Relaxed structures: Ru(0001) on SrO(001) (rock salt structure)

The metal film is strained to fit the substrate, and the learned potential PET-MAD placed it. DFT then relaxed the substrate's upper half and the film's two nearest planes, with the rest of the film rigid.

The substrate's slab alone (28 O and 28 Sr atoms), relaxed in r2SCAN+rVV10:
56
Lattice="3.6347 7.2695 0 -10.9042 3.6347 0 0 0 28.3468" pbc="T T F"
Sr 0 -0.001 5.5
Sr -7.27 3.634 5.5
Sr -3.635 3.634 5.5
Sr 0 3.634 5.5
Sr -7.27 7.269 5.5
Sr -3.635 7.269 5.5
Sr 0 7.269 5.5
O -5.452 1.817 5.555
O -1.817 1.817 5.555
O -9.087 5.451 5.555
O -5.452 5.451 5.555
O -1.817 5.451 5.555
O 1.817 5.451 5.555
O -5.452 9.086 5.555
O 0 0 8.036
Sr -5.452 1.817 8.036
Sr -1.817 1.817 8.036
O -7.27 3.635 8.036
O -3.635 3.635 8.036
O 0 3.635 8.036
Sr -9.087 5.452 8.036
Sr -5.452 5.452 8.036
Sr -1.817 5.452 8.036
Sr 1.817 5.452 8.036
O -7.269 7.27 8.036
O -3.635 7.27 8.036
O 0 7.27 8.036
Sr -5.452 9.087 8.036
Sr 0 0 10.616
O -5.452 1.817 10.644
O -1.817 1.817 10.644
Sr -7.27 3.635 10.616
Sr -3.635 3.635 10.616
Sr 0 3.634 10.616
O -9.087 5.452 10.644
O -5.452 5.452 10.644
O -1.817 5.452 10.644
O 1.817 5.452 10.644
Sr -7.27 7.269 10.616
Sr -3.635 7.269 10.616
Sr 0 7.269 10.616
O -5.452 9.086 10.644
O 0 0 13.1
O -7.269 3.634 13.1
O -3.635 3.634 13.1
O 0 3.634 13.1
O -7.269 7.269 13.1
O -3.635 7.269 13.1
O 0 7.269 13.1
Sr -5.452 1.817 13.16
Sr -1.817 1.817 13.16
Sr -9.087 5.452 13.16
Sr -5.452 5.452 13.16
Sr -1.817 5.452 13.16
Sr 1.817 5.452 13.16
Sr -5.452 9.087 13.16

The strained film alone (60 Ru atoms), relaxed in r2SCAN+rVV10:
60
Lattice="3.6347 7.2695 0 -10.9042 3.6347 0 0 0 28.3468" pbc="T T F"
Ru -3.06 1.751 15.454
Ru -0.395 1.993 15.454
Ru -9.845 3.447 15.454
Ru -7.18 3.69 15.454
Ru -4.514 3.932 15.454
Ru -1.849 4.174 15.454
Ru 0.817 4.417 15.454
Ru -8.634 5.871 15.454
Ru -5.968 6.113 15.454
Ru -3.303 6.355 15.454
Ru -0.637 6.597 15.454
Ru 2.028 6.84 15.454
Ru -7.422 8.294 15.454
Ru -4.756 8.536 15.454
Ru -2.091 8.778 15.454
Ru -0.332 0.451 17.527
Ru -4.451 2.389 17.527
Ru -1.786 2.632 17.527
Ru 0.88 2.874 17.527
Ru -8.57 4.328 17.527
Ru -5.905 4.57 17.527
Ru -3.24 4.812 17.527
Ru -0.574 5.055 17.527
Ru 2.091 5.297 17.527
Ru -7.359 6.751 17.527
Ru -4.693 6.993 17.527
Ru -2.028 7.236 17.527
Ru 0.638 7.478 17.527
Ru -6.147 9.174 17.527
Ru -3.482 9.416 17.527
Ru -3.06 1.743 19.658
Ru -0.394 1.985 19.658
Ru -9.844 3.439 19.658
Ru -7.179 3.681 19.658
Ru -4.513 3.923 19.658
Ru -1.848 4.166 19.658
Ru 0.817 4.408 19.658
Ru -8.633 5.862 19.658
Ru -5.967 6.104 19.658
Ru -3.302 6.347 19.658
Ru -0.636 6.589 19.658
Ru 2.029 6.831 19.658
Ru -7.421 8.285 19.658
Ru -4.756 8.527 19.658
Ru -2.09 8.77 19.658
Ru -0.313 0.45 21.786
Ru -4.433 2.389 21.786
Ru -1.767 2.631 21.786
Ru 0.898 2.873 21.786
Ru -8.552 4.327 21.786
Ru -5.887 4.57 21.786
Ru -3.221 4.812 21.786
Ru -0.556 5.054 21.786
Ru 2.11 5.297 21.786
Ru -7.341 6.75 21.786
Ru -4.675 6.993 21.786
Ru -2.01 7.235 21.786
Ru 0.656 7.477 21.786
Ru -6.129 9.174 21.786
Ru -3.463 9.416 21.786
